Relaxed structures from a DFT study of gaseous SnO(OH)2; name: dihydroxooxotin

They can include metastable forms and fragments. An ion may have rearranged or come apart. Learned potentials proposed many of the starting structures.

The neutral form of SnO(OH)2 (2 H, 3 O and 1 Sn atoms, singlet), relaxed in ωB97X-D3(BJ):
6
pbc="F F F"
Sn -0.001 0.309 -0.589
O 0.501 1.442 -1.914
O 0.778 0.06 1.179
H 1.536 0.624 1.359
O -1.415 -0.998 -0.447
H -1.399 -1.436 0.412

The cation of SnO(OH)2 (2 H, 3 O and 1 Sn atoms, charge +1, doublet), relaxed in ωB97X-D3(BJ):
6
pbc="F F F"
Sn 0.013 0.199 -0.35
O 0.513 1.39 -1.787
O 0.939 0.139 1.292
H 1.694 0.734 1.414
O -1.46 -0.93 -0.646
H -1.699 -1.532 0.076

The anion of SnO(OH)2 (2 H, 3 O and 1 Sn atoms, charge -1, doublet), relaxed in ωB97X-D3(BJ):
6
pbc="F F F"
Sn 0.419 -0.168 -0.877
O 0.392 1.641 -1.477
O 0.864 -0.134 1.126
H 1.183 0.752 1.321
O -1.39 -1.034 -0.527
H -1.467 -1.056 0.434
